Relaxed structures: amorphous SiO2/HfO2 with an oxide layer of 75% La and 25% Gd

Each slab has the added oxide between SiO2 below and HfO2 above. Learned potentials melted, quenched and relaxed it. DFT then relaxed only its middle, for up to 12 steps.

A slab (Gd2Hf24La6O108Si24), relaxed in r2SCAN:
164
Lattice="10.5 0 0 0 10.5 0 0 0 29" pbc="T T F"
O 8.038 7.598 5.265
O 9.515 9.741 5.287
O 1.297 8.131 5.35
O 1.598 0.231 5.515
O 1.614 5.299 5.468
O 8.597 4.931 5.65
O 6.602 9.758 5.744
O 2.584 2.646 5.764
Si 0.568 9.525 5.848
Si 8.099 9.102 5.895
O 4.185 0.449 6.226
Si 8.619 6.443 6.229
Si 1.216 6.733 6.191
Si 2.69 1.112 6.347
O 0.085 3.268 6.262
Si 1.607 3.85 6.272
O 10.165 6.702 6.63
Si 9.147 3.828 6.726
O 7.977 2.748 6.892
Si 5.559 10.349 6.883
O 2.138 6.81 7.526
O 8.351 9.051 7.507
O 0.426 9.484 7.474
O 6.371 1.012 7.631
O 7.773 6.522 7.601
O 2.039 4.202 7.791
O 2.243 1.185 7.917
O 9.152 0.88 8.092
Si 7.746 1.691 8.087
O 5.19 9.317 8.115
O 9.245 4.48 8.234
Si 9.56 9.828 8.262
Si 2.451 5.575 8.539
Si 8.066 5.465 8.782
O 4.051 5.562 8.784
O 6.657 4.666 8.861
Si 2.126 0.779 9.492
O 7.905 2.458 9.555
Si 5.277 4.935 9.681
Si 5.584 9.311 9.707
O 9.657 9.303 9.775
O 1.805 9.711 9.86
O 1.682 5.541 9.969
O 3.48 1.347 10.149
O 6.875 8.282 10.085
O 6.253 0.167 10.238
O 8.34 6.17 10.202
O 0.91 1.486 10.317
O 4.827 3.579 10.412
O 4.38 8.662 10.507
O 10.248 3.752 10.568
Si 0.505 9.116 10.701
Si 8.754 3.033 10.838
O 5.681 6.031 10.841
Si 7.054 6.915 10.92
Si 3.78 2.591 11.135
Si 1.126 4.458 11.065
O 0.798 7.708 11.306
O 2.437 3.509 11.408
O 9.173 1.633 11.632
Si 0.267 1.223 11.811
O 8.008 3.979 11.864
O 0.124 10.113 11.949
La 7.69 10.116 11.881
La 3.042 7.918 12.04
O 7.5 7.218 12.434
O 4.284 2.018 12.552
O 0.818 5.061 12.551
O 3.208 10.047 12.95
O 0.894 1.917 13.08
Gd 9.066 5.471 13.169
O 5.898 10.417 13.163
Si 4.421 0.558 13.339
O 4.1 7.671 14.098
Gd 1.527 3.64 14.166
O 8.509 9.511 14.172
O 0.825 8.907 14.483
La 6.252 7.269 14.591
O 7.422 5.061 14.696
O 9.442 7.03 14.774
Si 9.788 8.606 14.786
O 4.153 0.798 14.939
O 9.928 4.019 14.935
O 3.528 3.468 15.36
La 2.897 9.21 15.387
O 7.364 1.778 15.483
O 2.135 5.569 15.712
Hf 8.085 3.608 15.783
O 4.925 5.74 15.922
Hf 7.761 10.388 16.026
Si 3.546 4.899 16.11
O 6.198 9.101 16.06
O 9.47 9.194 16.303
La 4.892 1.94 16.796
La 0.206 5.686 17.073
O 6.72 4.022 17.417
O 9.189 3.615 17.515
O 1.669 8.078 17.505
O 3.9 10.345 17.476
O 9.088 0.675 17.608
O 1.301 3.57 17.691
O 6.579 0.3 17.767
O 1.226 0.488 17.801
O 3.811 4.554 17.762
O 6.881 7.294 17.826
Hf 5.624 5.721 17.918
O 9.766 7.404 18.141
Hf 5.395 9.054 18.146
Hf 0.001 9.28 18.079
Hf 10.475 2.115 18.215
O 4.284 7.25 18.175
O 3.723 2.112 18.943
Hf 2.751 0.369 19.221
Hf 2.54 3.75 19.238
Hf 2.597 7.617 19.245
Hf 7.859 3.833 19.29
Hf 7.828 0.542 19.359
Hf 8.204 7.399 19.364
O 8.889 5.508 19.483
O 1.796 5.704 19.509
O 9.069 9.34 19.498
O 3.879 9.223 19.648
O 9.127 2.192 19.677
O 1.305 2.14 19.806
O 6.595 2.172 19.78
O 6.28 5.4 19.76
O 6.586 9.145 19.769
O 1.294 9.188 19.778
O 2.461 0.392 21.409
O 7.711 0.391 21.413
O 2.458 3.892 21.411
O 7.71 3.891 21.415
O 2.461 7.391 21.407
O 7.712 7.39 21.413
O 5.183 0.392 21.605
O 10.432 0.391 21.601
O 5.181 3.889 21.605
O 10.431 3.892 21.605
O 5.185 7.39 21.604
O 10.432 7.392 21.604
Hf 1.047 2.143 21.892
Hf 6.298 2.142 21.897
Hf 1.046 5.643 21.891
Hf 6.297 5.639 21.895
Hf 1.048 9.142 21.89
Hf 6.299 9.141 21.895
Hf 3.711 0.39 22.994
Hf 8.964 0.39 22.996
Hf 3.71 3.889 22.995
Hf 8.961 3.891 22.999
Hf 3.711 7.39 22.992
Hf 8.962 7.391 22.997
O 2.416 2.143 23.367
O 4.858 2.14 23.422
O 7.667 2.143 23.372
O 10.109 2.139 23.419
O 2.414 5.646 23.366
O 4.856 5.639 23.417
O 7.665 5.643 23.371
O 10.108 5.642 23.42
O 2.416 9.144 23.364
O 4.858 9.139 23.417
O 7.667 9.144 23.37
O 10.109 9.141 23.417

A slab (Gd2Hf24La6O108Si24), relaxed in r2SCAN:
164
Lattice="10.5 0 0 0 10.5 0 0 0 30" pbc="T T F"
O 3.55 8.438 5.49
O 6.117 7.909 5.551
O 8.722 7.001 5.722
O 0.806 8.001 5.684
O 2.307 5.9 5.931
O 5.354 0.035 6.149
Si 2.321 7.546 6.112
O 6.654 5.325 6.192
Si 4.986 8.916 6.176
Si 7.18 6.887 6.282
O 6.625 2.439 6.553
Si 10.06 7.42 6.588
O 7.717 10.283 7.018
Si 6.469 0.862 7.074
O 0.992 3.598 7.125
Si 6.401 3.985 7.135
Si 1.484 5.181 7.179
O 0.138 6.085 7.349
O 9.618 8.591 7.64
O 4.889 4.062 7.704
O 2.421 7.739 7.726
O 7.299 7.582 7.768
O 4.834 8.659 7.782
Si 8.091 9.01 8.005
O 7.447 4.266 8.334
O 2.571 5.163 8.405
Si 1.266 2.675 8.46
O 0.709 1.144 8.572
Si 3.432 8.661 8.577
O 2.777 10.134 8.569
O 6.251 1.048 8.698
O 2.889 2.609 8.651
Si 3.678 4.028 8.771
Si 1.48 0.033 9.485
O 8.034 9.807 9.458
O 0.837 3.459 9.807
Si 7.263 0.706 9.909
Si 7.944 3.883 9.868
O 3.571 7.671 9.879
O 0.744 9.128 9.87
O 8.032 2.185 10.142
O 9.295 4.744 10.124
O 3.951 4.81 10.198
O 1.406 6.028 10.35
Si 3.035 6.22 10.497
Si 0.36 4.768 10.661
O 1.8 0.778 10.906
O 6.914 4.434 11.006
O 6.457 0.258 11.243
Si 0.363 8.692 11.416
O 9.707 7.555 11.576
O 10.211 10.119 11.977
O 3.423 6.417 12.068
Si 0.815 0.795 12.214
O 0.456 4.726 12.244
O 1.595 8.402 12.384
O 5.143 8.554 12.384
Si 5.552 10.127 12.447
O 4.267 0.59 12.614
O 0.065 2.134 12.577
Si 6.938 4.908 12.579
O 8.348 5.66 12.916
O 5.789 5.991 12.943
Si 4.603 7.095 12.925
Si 9.114 7.086 13.024
O 7.921 8.164 13.42
O 1.749 0.432 13.55
O 6.829 3.562 13.484
Gd 8.592 2.078 13.605
O 6.503 10.365 13.775
Si 3.318 0.858 13.933
La 1.335 3.979 14.092
O 10.169 7.176 14.257
O 3.391 2.407 14.382
O 3.986 7.266 14.429
Si 7.762 9.469 14.35
O 9.048 10.452 14.386
Gd 1.589 8.654 14.55
O 9.836 3.296 14.875
O 3.66 10.264 15.051
La 5.551 2.925 15.624
O 7.808 1.98 15.773
O 1.979 5.457 15.842
O 7.46 9.05 15.898
Hf 3.594 6.468 16.26
O 7.272 4.657 16.496
La 8.968 7.039 16.535
O 2.718 8.321 16.538
O 0.211 8.863 16.488
O 4.567 4.739 16.646
Hf 8.921 3.49 16.662
La 9.231 0.245 16.773
La 4.995 9.434 16.806
O 9.974 5.123 16.93
O 5.558 1.09 17.218
O 5.324 7.102 17.227
O 0.092 2.247 17.522
Hf 6.069 5.393 18.017
Hf 1.381 8.569 18.141
La 1.293 4.921 18.309
O 8.119 2.892 18.504
O 7.734 6.494 18.517
O 2.661 6.822 18.451
O 2.588 10.329 18.491
O 7.789 0.012 18.599
O 5.561 3.424 18.731
O 10.396 7.28 18.747
O 2.616 2.995 18.77
Hf 6.467 1.639 18.899
O 0.058 10.087 18.908
Hf 1.262 1.41 19.004
O 4.741 8.655 19.627
O 4.965 5.472 19.776
O 10.158 4.847 19.945
O 4.893 1.376 20.133
Hf 3.994 3.483 20.108
Hf 8.924 6.596 20.085
Hf 3.704 6.947 20.181
Hf 3.683 10.226 20.249
Hf 8.969 10.369 20.198
O 10.208 1.696 20.262
Hf 8.964 3.325 20.282
O 2.635 5.018 20.641
O 8.274 8.5 20.623
O 2.355 1.328 20.726
O 7.669 1.5 20.706
O 7.739 4.956 20.723
O 2.36 8.544 20.661
O 3.671 3.25 22.314
O 8.921 3.247 22.312
O 3.672 6.739 22.313
O 8.921 6.744 22.312
O 3.675 10.24 22.308
O 8.927 10.242 22.312
O 1.142 3.243 22.503
O 6.392 3.244 22.506
O 1.143 6.742 22.503
O 6.393 6.742 22.509
O 1.147 10.243 22.511
O 6.398 10.241 22.501
Hf 2.258 1.494 22.793
Hf 7.51 1.494 22.789
Hf 2.262 4.993 22.795
Hf 7.511 4.993 22.795
Hf 2.262 8.491 22.791
Hf 7.513 8.492 22.794
Hf 4.924 3.243 23.899
Hf 10.173 3.243 23.897
Hf 4.924 6.741 23.9
Hf 10.175 6.742 23.898
Hf 4.927 10.24 23.892
Hf 10.174 10.241 23.9
O 0.818 1.494 24.322
O 3.627 1.495 24.264
O 6.069 1.49 24.314
O 8.875 1.496 24.265
O 0.822 4.99 24.321
O 3.628 5 24.273
O 6.072 4.989 24.324
O 8.879 5 24.27
O 0.824 8.49 24.32
O 3.631 8.493 24.263
O 6.074 8.494 24.321
O 8.881 8.494 24.27

A slab (Gd2Hf24La6O108Si24), relaxed in r2SCAN:
164
Lattice="10.5 0 0 0 10.5 0 0 0 29" pbc="T T F"
O 10.174 3.996 5.085
O 0.719 6.55 5.153
O 10.313 9.225 5.246
O 7.575 3.194 5.387
O 9.475 1.37 5.476
O 2.319 4.42 5.464
O 6.128 1.006 5.563
O 4.923 3.544 5.738
Si 0.816 5 5.717
Si 9.132 2.937 5.794
Si 0.765 8.012 5.857
O 2.261 8.677 5.917
O 4.152 6.164 6.006
Si 10.264 0.127 6.13
Si 6.217 2.586 6.064
O 5.412 8.695 6.14
Si 3.755 4.588 6.236
O 3.888 0.28 6.316
O 1.303 0.606 6.346
Si 5.433 10.312 6.457
Si 2.505 10.096 6.719
Si 4.936 7.294 6.882
O 0.504 5.069 7.315
O 6.242 6.45 7.329
O 9.269 3.171 7.398
O 0.287 7.834 7.401
O 9.679 10.195 7.593
O 6.409 2.52 7.689
O 3.454 4.271 7.8
O 8.171 8.088 7.751
O 6.099 10.469 7.94
Si 9.75 4.507 8.183
O 4.032 7.667 8.186
Si 9.619 8.668 8.151
O 8.523 5.543 8.309
Si 7.463 6.754 8.322
O 2.544 9.824 8.311
Si 6.594 1.3 8.751
Si 3.084 8.545 9.132
O 8.135 1.264 9.24
O 1.679 2.907 9.306
Si 2.936 3.961 9.318
O 1.862 7.578 9.472
O 9.974 4.091 9.712
O 9.882 8.344 9.729
O 6.997 6.843 9.88
O 5.836 1.57 10.132
O 3.997 3.189 10.224
O 2.542 5.218 10.27
Si 0.507 3.079 10.423
Si 0.671 7.745 10.527
O 3.679 9.156 10.512
O 6.298 4.306 10.614
Si 8.674 1.182 10.755
O 10.259 1.677 10.788
Si 5.412 2.964 10.883
Si 6.576 5.83 11.155
O 0.464 6.362 11.308
O 8.651 10.201 11.329
O 1.223 8.857 11.59
Si 1.687 5.311 11.693
O 1.008 3.8 11.789
O 5.341 6.646 11.788
O 7.971 2.135 11.895
Si 2.809 9.406 11.886
O 7.725 5.904 12.29
La 7.005 8.683 12.29
O 2.423 0.336 12.464
O 5.442 2.575 12.463
La 10.497 0.133 12.999
O 2.445 5.736 13.035
Si 6.84 1.902 13.096
O 3.548 8.658 13.085
O 6.653 0.337 13.405
O 8.782 9.058 13.832
Gd 4.469 6.731 13.851
O 9.86 6.557 14.342
O 6.202 8.136 14.334
O 1.14 1.407 14.37
O 7.197 2.766 14.389
La 7.877 5.057 14.466
O 5.574 5.014 14.764
Si 9.683 8.106 14.785
O 0.657 8.81 14.794
La 2.741 10.079 14.944
La 4.515 3.13 15.47
La 1.38 6.048 15.545
O 2.291 4.013 15.582
Gd 6.672 9.911 15.554
O 4.73 0.591 15.685
O 3.418 7.622 15.744
Hf 0.852 2.504 15.946
O 9.973 4.22 15.966
O 9.64 1.308 16.194
O 8.942 7.987 16.238
O 2.527 1.535 16.667
O 5.571 6.481 17.59
Hf 4.123 7.833 17.61
O 5.318 9.581 17.65
O 7.762 10.096 17.55
O 5.176 2.444 17.689
O 0.217 6.156 17.813
Hf 3.975 0.734 17.865
Hf 9.482 4.366 17.912
Hf 9.157 0.958 18.043
O 0.337 2.715 17.974
O 2.748 9.475 17.955
O 10.347 9.642 18.014
O 8.072 2.943 18.151
O 8.189 5.867 18.218
Hf 9.358 7.769 18.151
O 2.69 6.82 18.375
O 2.484 1.042 19.318
Hf 6.39 2.568 19.265
O 2.461 4.298 19.342
Hf 6.481 6.322 19.269
O 7.764 8.066 19.329
Hf 6.592 9.735 19.265
Hf 1.284 9.808 19.337
Hf 1.435 5.97 19.517
O 7.609 0.94 19.609
Hf 1.455 2.686 19.615
O 5.11 0.845 19.704
O 10.481 0.926 19.798
O 5.848 4.449 19.794
O 10.395 4.438 19.805
O 0.314 7.892 19.784
O 5.193 7.955 19.753
O 3.417 2.684 21.38
O 8.668 2.686 21.385
O 3.409 6.17 21.383
O 8.659 6.17 21.385
O 3.416 9.674 21.382
O 8.668 9.674 21.383
O 0.692 2.676 21.575
O 5.943 2.679 21.578
O 0.685 6.172 21.579
O 5.935 6.178 21.584
O 0.692 9.671 21.571
O 5.938 9.675 21.578
Hf 4.827 0.928 21.866
Hf 10.078 0.923 21.865
Hf 4.822 4.427 21.87
Hf 10.068 4.423 21.871
Hf 4.822 7.925 21.87
Hf 10.073 7.921 21.867
Hf 2.159 2.675 22.963
Hf 7.41 2.678 22.967
Hf 2.154 6.17 22.967
Hf 7.405 6.176 22.971
Hf 2.158 9.671 22.963
Hf 7.408 9.675 22.965
O 3.45 0.927 23.331
O 8.701 0.928 23.332
O 3.446 4.424 23.341
O 8.695 4.426 23.346
O 3.446 7.923 23.338
O 8.698 7.923 23.336
O 1.011 0.921 23.39
O 6.261 0.927 23.393
O 1.004 4.422 23.397
O 6.254 4.426 23.399
O 1.007 7.924 23.395
O 6.257 7.93 23.4

A slab (Gd2Hf24La6O108Si24), relaxed in r2SCAN:
164
Lattice="10.5 0 0 0 10.5 0 0 0 30" pbc="T T F"
O 3.506 0.895 5.452
O 6.03 0.002 5.579
O 0.724 1.404 5.602
O 8.492 1.073 5.68
O 3.828 8.836 5.891
Si 4.524 10.298 6.115
Si 2.151 1.126 6.335
Si 7.138 0.727 6.525
Si 9.848 1.529 6.46
O 7.426 4.479 6.508
O 1.508 7.546 6.452
O 4.62 3.964 6.564
O 1.972 4.996 6.661
O 9.909 5.659 6.743
O 9.697 3.078 6.866
Si 2.565 8.672 6.935
O 6.497 2.115 7.096
Si 0.924 6.165 7.127
O 1.912 10.171 7.057
O 2.488 2.455 7.231
Si 6.124 3.7 7.167
Si 3.104 3.962 7.231
Si 8.919 4.444 7.214
O 7.571 10.186 7.709
O 4.598 0.019 7.753
O 9.974 0.565 7.773
O 3.237 8.404 8.41
Si 8.942 10.105 8.591
O 6.092 4.233 8.711
O 3.309 4.565 8.697
O 0.801 6.593 8.696
O 8.658 4.427 8.833
O 9.435 8.549 8.825
Si 4.135 9.627 9.038
O 6.902 6.515 9.535
Si 7.285 4.921 9.577
Si 0.157 7.781 9.627
O 5.416 8.766 9.598
O 3.211 0.038 9.996
O 8.568 0.193 10.042
O 4.269 6.261 10.212
Si 5.565 7.234 10.178
O 1.162 8.895 10.269
Si 3.252 4.732 10.357
O 0.248 1.579 10.59
O 2.277 3.317 10.666
O 10.12 6.939 10.932
O 10.453 4.321 11.089
O 7.442 4.475 11.124
Si 2.354 9.663 11.099
Si 9.491 0.745 11.246
Si 0.851 2.943 11.27
O 2.128 5.789 11.252
O 4.337 4.259 11.579
Si 0.513 5.738 11.629
O 3.548 8.722 11.661
O 5.892 7.437 11.767
O 8.661 1.846 12.105
O 9.745 10.014 12.248
O 4.59 1.529 12.372
O 1.99 10.414 12.482
Gd 3.948 6.75 12.618
La 7.812 8.445 12.588
Si 4.636 3.084 12.719
Si 7.372 4.484 12.733
O 0.565 2.661 12.894
O 6.158 3.513 13.232
O 0.366 5.952 13.216
Hf 4.374 10.182 13.277
Si 9.512 2.436 13.38
O 7.347 5.922 13.457
O 8.646 3.807 13.621
O 6.343 9.919 13.708
O 3.66 3.422 13.996
O 9.489 8.12 14.066
O 3.825 8.431 14.178
La 0.643 9.963 14.338
Si 10.391 6.834 14.539
O 9.519 1.375 14.594
O 4.295 5.879 14.664
O 3.67 0.602 14.856
O 1.221 7.625 15.033
Si 3.896 4.413 15.262
O 9.58 5.953 15.591
La 7.484 0.644 15.727
La 7.651 4.954 15.718
O 5.244 3.998 16.128
La 3.225 7.429 16.102
O 2.616 4.61 16.223
O 8.685 9.555 16.681
Hf 3.905 0.479 16.768
O 8.14 2.943 16.84
O 2.154 9.768 16.78
O 5.7 1.428 17.023
O 4.919 9.133 16.967
O 3.447 2.185 17.945
Hf 5.318 3.242 17.994
O 10.311 4.951 18.203
Gd 1.859 3.822 18.258
O 0.252 8.033 18.401
O 0.123 2.455 18.512
O 6.971 4.601 18.476
Hf 9 9.131 18.543
Hf 8.963 3.556 18.556
O 3.994 4.731 18.566
Hf 1.753 9.307 18.675
O 7.011 9.982 18.738
O 0.067 10.467 18.654
O 3.655 10.32 18.823
Hf 5.24 9.009 18.932
O 3.036 7.675 19.005
O 8.283 7.37 19.352
O 5.532 7.205 19.637
O 5.49 2.115 19.803
La 0.025 6.372 19.924
O 8.612 2.129 19.993
Hf 0.137 1.25 20.134
Hf 7.087 5.895 20.064
Hf 3.793 6.002 20.05
Hf 7.107 0.843 20.233
Hf 3.597 1.259 20.204
O 1.948 2.283 20.278
O 2.001 5.13 20.424
O 8.776 4.833 20.543
O 8.867 10.144 20.589
O 1.824 10.212 20.584
O 5.392 4.918 20.728
O 5.341 10.157 20.684
O 0.13 6.103 22.249
O 3.615 6.104 22.25
O 7.119 6.103 22.245
O 0.128 0.854 22.253
O 3.623 0.852 22.257
O 7.127 0.853 22.259
O 3.626 3.576 22.45
O 7.131 3.578 22.447
O 0.123 8.828 22.445
O 7.124 8.827 22.442
O 0.129 3.577 22.452
O 3.622 8.828 22.451
Hf 1.877 4.694 22.738
Hf 5.376 4.693 22.731
Hf 8.88 4.692 22.734
Hf 1.872 9.945 22.738
Hf 5.374 9.945 22.741
Hf 8.875 9.945 22.737
Hf 0.129 2.106 23.841
Hf 3.628 2.107 23.841
Hf 7.129 2.11 23.841
Hf 0.122 7.359 23.835
Hf 3.62 7.355 23.835
Hf 7.121 7.357 23.83
O 1.875 0.814 24.213
O 5.377 0.815 24.214
O 8.882 0.814 24.211
O 1.873 6.065 24.212
O 5.37 6.064 24.2
O 8.873 6.066 24.201
O 1.879 3.256 24.268
O 5.38 3.257 24.261
O 8.878 3.257 24.268
O 1.869 8.507 24.265
O 5.374 8.504 24.263
O 8.87 8.507 24.262

A slab (Gd2Hf24La6O108Si24), relaxed in r2SCAN:
164
Lattice="10.5 0 0 0 10.5 0 0 0 29" pbc="T T F"
O 4.682 3.587 5.085
O 3.889 1.062 5.169
O 7.399 4.626 5.197
O 5.248 6.187 5.162
O 4.439 8.883 5.259
O 2.062 2.992 5.521
O 0.279 1.008 5.601
Si 5.783 4.693 5.58
Si 3.622 2.554 5.808
O 9.86 3.636 5.773
O 9.553 6.292 5.931
O 8.658 9.953 5.858
Si 5.192 7.603 5.957
Si 4.602 10.347 5.966
O 6.201 0.14 6.134
Si 0.587 2.57 6.093
Si 8.778 4.847 6.097
O 6.732 8.081 6.234
O 0.325 8.695 6.368
Si 10.162 10.208 6.399
Si 7.301 9.563 6.636
Si 10.303 7.266 7.022
O 5.727 4.439 7.172
O 4.367 7.405 7.327
O 3.867 2.398 7.427
O 4.069 10.345 7.511
O 8.222 4.952 7.644
O 1.017 6.368 7.638
O 0.714 2.523 7.709
O 10.142 0.188 7.953
O 7.586 9.566 8.239
Si 6.739 4.906 8.33
O 9.318 7.638 8.266
Si 4.22 1.172 8.453
Si 10.347 1.604 8.72
Si 4.479 6.776 8.8
O 5.935 6.127 9.012
O 3.152 5.93 9.097
Si 1.72 6.74 9.116
Si 8.502 8.634 9.199
O 5.589 1.405 9.253
O 2 8.383 9.269
O 9.064 2.418 9.359
O 6.883 3.804 9.486
O 3.31 0.348 9.604
O 4.477 8.156 9.709
Si 3.251 9.216 9.934
O 0.762 1.327 10.017
O 7.612 7.748 10.227
O 9.467 9.488 10.164
Si 7.979 3.074 10.442
O 0.96 6.301 10.453
Si 5.973 0.93 10.768
O 6.309 9.875 10.904
O 7.286 1.75 11.182
Si 6.98 8.548 11.505
Si 0.734 1.418 11.62
O 3.302 9.375 11.583
O 8.184 3.986 11.732
Si 9.775 9.338 11.757
O 4.811 1.205 11.851
O 2.257 1.267 12.092
Si 0.851 6.697 12.073
O 0.451 8.307 12.072
O 10.228 0.297 12.235
O 0.216 2.817 12.218
Si 3.509 0.333 12.373
O 6.075 7.602 12.381
O 8.328 8.903 12.425
O 10.13 5.892 12.678
O 2.239 6.545 12.905
La 7.932 5.972 13.069
Gd 4.117 7.954 13.535
Si 0.57 3.016 13.805
O 3.734 10.412 13.884
La 7.337 2.336 14.029
O 1.956 3.83 13.951
O 4.58 5.763 14.411
O 0.947 1.602 14.515
O 9.735 3.544 14.58
Hf 2.555 5.53 14.824
O 8.624 6.901 15.024
O 5.338 2.844 15.052
O 8.03 0.666 15.212
O 7.37 4.562 15.15
O 5.351 8.478 15.154
La 3.202 1.905 15.406
O 2.785 7.569 15.456
O 0.769 5.721 15.744
Hf 5.429 4.683 15.94
Hf 9.325 5.146 15.977
La 7.608 8.849 16.026
O 3.371 4.375 16.319
La 10.001 1.403 16.416
Gd 0.828 7.801 16.818
Hf 4.264 8.184 16.847
O 5.499 6.577 17.049
O 9.799 9.562 17.086
O 1.924 1.699 17.227
O 5.788 9.449 17.346
O 9.46 3.713 17.433
O 9.506 6.447 17.466
O 2.637 9.42 17.63
O 5.869 4.323 17.958
O 2.437 6.93 18.172
O 5.69 1.255 18.516
O 9.449 1.256 18.607
La 2.28 4.557 18.747
O 8.015 8.245 18.775
Hf 5.752 6.249 19.028
Hf 2.285 1.296 19.134
O 4.624 8.012 19.122
Hf 9.422 9.835 19.131
O 0.33 8.076 19.204
Hf 5.799 9.944 19.237
O 3.651 2.704 19.366
Hf 5.725 2.955 19.414
Hf 9.471 3.148 19.386
Hf 9.287 6.739 19.366
Hf 2.459 8.583 19.418
O 0.934 2.66 19.575
O 7.613 2.823 19.825
O 0.168 5.235 19.78
O 7.554 5.7 19.82
O 0.897 10.373 19.819
O 4.261 5.325 19.851
O 3.805 10.37 19.858
O 7.613 10.44 19.928
O 2.322 3.922 21.461
O 5.82 3.921 21.461
O 9.316 3.923 21.464
O 2.331 9.172 21.458
O 5.832 9.171 21.462
O 9.327 9.174 21.458
O 2.324 1.201 21.651
O 5.825 1.2 21.658
O 9.324 1.204 21.655
O 2.325 6.45 21.655
O 5.827 6.451 21.657
O 9.326 6.451 21.656
Hf 0.574 0.089 21.937
Hf 4.074 0.087 21.941
Hf 7.575 0.087 21.944
Hf 0.574 5.337 21.944
Hf 4.075 5.338 21.942
Hf 7.574 5.336 21.945
Hf 2.321 2.673 23.044
Hf 5.821 2.675 23.047
Hf 9.321 2.674 23.048
Hf 2.328 7.925 23.043
Hf 5.829 7.924 23.048
Hf 9.328 7.924 23.045
O 0.567 3.969 23.418
O 4.07 3.972 23.419
O 7.565 3.969 23.422
O 0.577 9.22 23.41
O 4.079 9.223 23.419
O 7.58 9.22 23.421
O 0.574 1.526 23.468
O 4.069 1.529 23.467
O 7.573 1.527 23.472
O 0.578 6.778 23.471
O 4.077 6.781 23.467
O 7.579 6.777 23.473

A slab (Gd2Hf24La6O108Si24), relaxed in r2SCAN:
164
Lattice="10.5 0 0 0 10.5 0 0 0 29" pbc="T T F"
O 6.951 3.549 5.009
O 6.337 0.711 5.079
O 8.089 6.135 5.335
O 4.456 2.57 5.38
O 9.718 8.455 5.392
Si 6.037 2.273 5.521
O 1.895 8.942 5.543
O 7.079 8.586 5.561
O 0.237 0.528 5.686
Si 8.378 7.651 5.927
O 2.039 2.406 6.016
Si 7.242 4.876 5.981
Si 0.393 9.435 5.985
Si 6.135 9.835 6
O 3.613 6.975 6.071
O 4.548 9.423 6.051
O 5.799 5.492 6.375
Si 3.227 8.515 6.398
O 9.952 2.892 6.507
Si 0.662 1.818 6.592
Si 3.451 2.865 6.635
O 3.433 4.455 6.917
Si 4.321 5.8 6.941
O 6.229 2.314 7.118
O 8.01 4.345 7.326
O 8.595 7.397 7.514
O 6.647 10.227 7.498
O 0.296 9.447 7.598
Si 8.977 3.139 7.79
O 2.76 8.645 7.972
Si 6.831 1.205 8.119
O 3.767 2.085 8.053
O 0.946 1.65 8.203
O 8.358 1.677 8.221
O 4.397 6.359 8.438
Si 1.286 8.733 8.66
O 0.512 7.299 8.836
Si 9.352 7.322 8.962
O 9.807 3.459 9.116
O 5.973 1.427 9.466
Si 4.348 1.508 9.457
Si 0.664 2.636 9.538
O 8.972 5.984 9.766
O 8.844 8.582 9.836
O 3.917 10.485 9.77
O 1.513 4.002 9.966
Si 4.598 6.484 10.009
O 1.625 9.369 10.111
O 3.84 7.836 10.482
O 3.797 2.466 10.614
O 6.109 6.603 10.561
Si 3.225 9.321 10.631
O 3.901 5.202 10.667
O 0.471 1.743 10.856
O 7.744 3.881 10.951
Si 8.677 5.143 11.1
O 8.522 0.264 11.269
Si 8.534 9.184 11.329
Si 1.232 4.786 11.417
Si 3.809 3.816 11.49
O 10.109 4.531 11.771
O 1.454 6.329 11.768
Gd 8.862 2.271 11.858
O 7.145 8.565 11.944
Si 6.629 7.028 12.065
O 3.079 9.522 12.204
O 2.398 3.976 12.323
O 8.057 6.16 12.278
O 9.744 8.756 12.339
O 5.158 3.808 12.375
La 0.942 10.392 12.503
O 5.539 6.784 13.209
O 7.11 2.079 13.32
Si 5.602 2.641 13.407
La 2.945 7.149 13.36
O 4.331 1.654 13.562
O 10.085 2.054 13.841
La 9.783 7.213 14.147
O 1.309 8.612 14.137
O 1.828 0.911 14.645
O 5.592 3.336 14.91
Si 0.741 2.101 14.971
O 0.955 5.93 15.019
O 1.863 3.262 15.189
O 3.667 5.931 15.283
O 7.702 7.12 15.446
Hf 3.823 2.074 15.467
La 5.971 5.637 15.517
La 7.734 2.018 15.681
O 5.494 0.939 15.998
O 9.642 8.947 16.044
O 8.093 4.151 16.248
Hf 2.187 5.035 16.203
La 1.374 9.664 16.239
O 10.408 1.772 16.381
O 3.566 8.742 16.84
O 3.947 3.647 16.879
Hf 8.325 8.036 17.119
O 3.111 1.102 17.176
Hf 4.782 10.223 17.442
O 6.537 9.153 17.569
O 9.318 6.445 17.802
O 1.568 3.492 17.927
O 2.05 6.127 17.909
O 6.626 5.722 17.996
Hf 8.368 4.773 18.117
O 8.216 2.388 18.272
Hf 10.392 2.383 18.35
O 1.411 8.946 18.386
Hf 3.496 2.792 18.579
Hf 3.08 7.844 18.687
O 5.101 1.323 18.786
O 8.572 8.913 18.982
O 10.058 4.24 19.263
O 4.575 9.2 19.28
O 0.379 0.874 19.351
O 4.265 6.443 19.4
O 5.081 3.65 19.526
Hf 1.281 5.269 19.594
Hf 6.645 2.214 19.718
Hf 6.632 9.057 19.695
Hf 5.846 5.535 19.857
Gd 10.467 9.283 19.865
O 2.482 3.858 20.228
O 7.477 4.05 20.18
O 7.322 0.376 20.302
O 1.851 7.207 20.278
O 7.076 7.229 20.309
O 0.948 2.081 21.895
O 6.197 2.081 21.902
O 0.948 5.582 21.896
O 6.197 5.581 21.902
O 0.949 9.08 21.897
O 6.198 9.08 21.901
O 3.475 2.076 22.097
O 8.723 2.076 22.097
O 3.476 5.576 22.095
O 8.724 5.577 22.096
O 3.477 9.076 22.093
O 8.726 9.075 22.097
Hf 2.364 0.326 22.38
Hf 7.613 0.325 22.386
Hf 2.363 3.826 22.38
Hf 7.612 3.826 22.386
Hf 2.363 7.326 22.379
Hf 7.612 7.326 22.386
Hf 4.948 2.075 23.486
Hf 10.201 2.075 23.481
Hf 4.947 5.575 23.486
Hf 10.2 5.576 23.482
Hf 4.948 9.075 23.484
Hf 10.201 9.074 23.483
O 0.995 0.33 23.853
O 3.803 0.326 23.908
O 6.244 0.328 23.858
O 9.055 0.326 23.909
O 0.995 3.827 23.852
O 3.803 3.827 23.908
O 6.244 3.828 23.86
O 9.055 3.826 23.908
O 0.996 7.329 23.854
O 3.802 7.326 23.907
O 6.244 7.329 23.859
O 9.055 7.325 23.91
